Relaxed structures: GaAs0.4375P0.5625/In0.5Al0.5P on GaAs(001)

Each layer is strained to the substrate's lattice, and an alloy is one quasirandom cell.

A superlattice of the two layers (Al12As9Ga24In12P39), relaxed in r2SCAN:
96
Lattice="7.9917 0 0 0 7.9917 0 0 0 33.2962" pbc="T T T"
Ga 4.01 4.021 0.729
Ga 7.977 4.009 0.717
Ga 4.051 7.962 0.668
Ga 7.934 7.979 0.673
P 1.999 4.021 2.037
P 5.993 4.003 2.048
As 2.002 7.967 2.024
P 5.987 7.983 2.037
Ga 5.957 1.999 3.338
Ga 2.04 2.041 3.366
Ga 1.997 5.952 3.426
Ga 5.993 5.992 3.367
P 4.014 2.004 4.704
As 7.978 2.002 4.725
P 4.018 5.987 4.711
P 7.968 5.987 4.716
Ga 4.049 3.997 6.033
Ga 4.042 7.989 6.023
Ga 7.936 4.049 6.083
Ga 7.943 7.936 6.074
As 2.011 4.011 7.419
P 5.977 4.009 7.421
As 2.011 7.974 7.415
P 5.979 7.976 7.416
Ga 5.991 2.001 8.72
Ga 1.998 1.994 8.798
Ga 2.051 5.996 8.848
Ga 5.944 5.988 8.769
As 4.018 1.996 10.165
As 7.968 2.003 10.175
P 4.02 5.992 10.17
As 7.972 5.987 10.179
Ga 4.007 4.042 11.532
Ga 4.048 7.941 11.529
Ga 7.937 -0.001 11.578
Ga 7.983 3.994 11.608
P 2.032 4.001 12.883
P 5.962 4.003 12.889
As 2.014 7.984 12.912
P 5.976 7.976 12.92
Ga 5.926 2.009 14.204
Ga 5.976 5.973 14.239
Ga 2.072 2.053 14.26
Ga 2.016 5.935 14.271
P 7.982 5.897 15.531
P 4.024 2.004 15.642
As 7.97 2.092 15.552
P 4.005 5.987 15.607
Al 4.02 4.016 16.952
Al 7.965 4.053 16.99
In 7.972 7.94 17.016
Al 4.013 7.972 16.953
P 2.007 4.007 18.224
P 5.98 4.098 18.324
P 5.861 7.895 18.432
P 2.125 7.99 18.351
In 2.041 2.042 19.823
In 5.957 2.032 19.822
In 2.049 5.959 19.836
Al 5.951 5.964 19.804
P 7.879 5.993 21.168
P 0.002 1.996 21.295
P 4.121 5.879 21.306
P 3.999 2.106 21.419
Al 4.031 4.028 22.778
In 7.952 4.034 22.771
In 4.031 7.957 22.778
In 7.952 7.951 22.772
P 2.105 4.112 24.144
P 5.88 3.998 24.261
P 1.995 7.886 24.263
P 5.992 0.002 24.379
In 2.038 2.038 25.622
Al 5.96 2.034 25.628
Al 2.033 5.962 25.611
Al 5.961 5.963 25.619
P 0 5.873 26.867
P 7.884 2.114 26.983
P 3.998 5.992 26.993
P 4.112 2 27.111
In 7.952 7.955 28.328
Al 4.025 4.031 28.371
Al 7.961 4.032 28.352
Al 4.032 7.957 28.375
P 1.992 4 29.613
P 2.086 0.002 29.693
P 5.998 4.12 29.725
P 5.902 7.878 29.826
In 2.013 2.021 31.195
In 5.979 2.033 31.186
In 2.004 5.976 31.197
Al 5.984 5.967 31.221
P 4.089 5.966 32.648
P 7.896 5.982 32.64
P 4.001 2.019 32.745
P 7.986 2.01 32.715
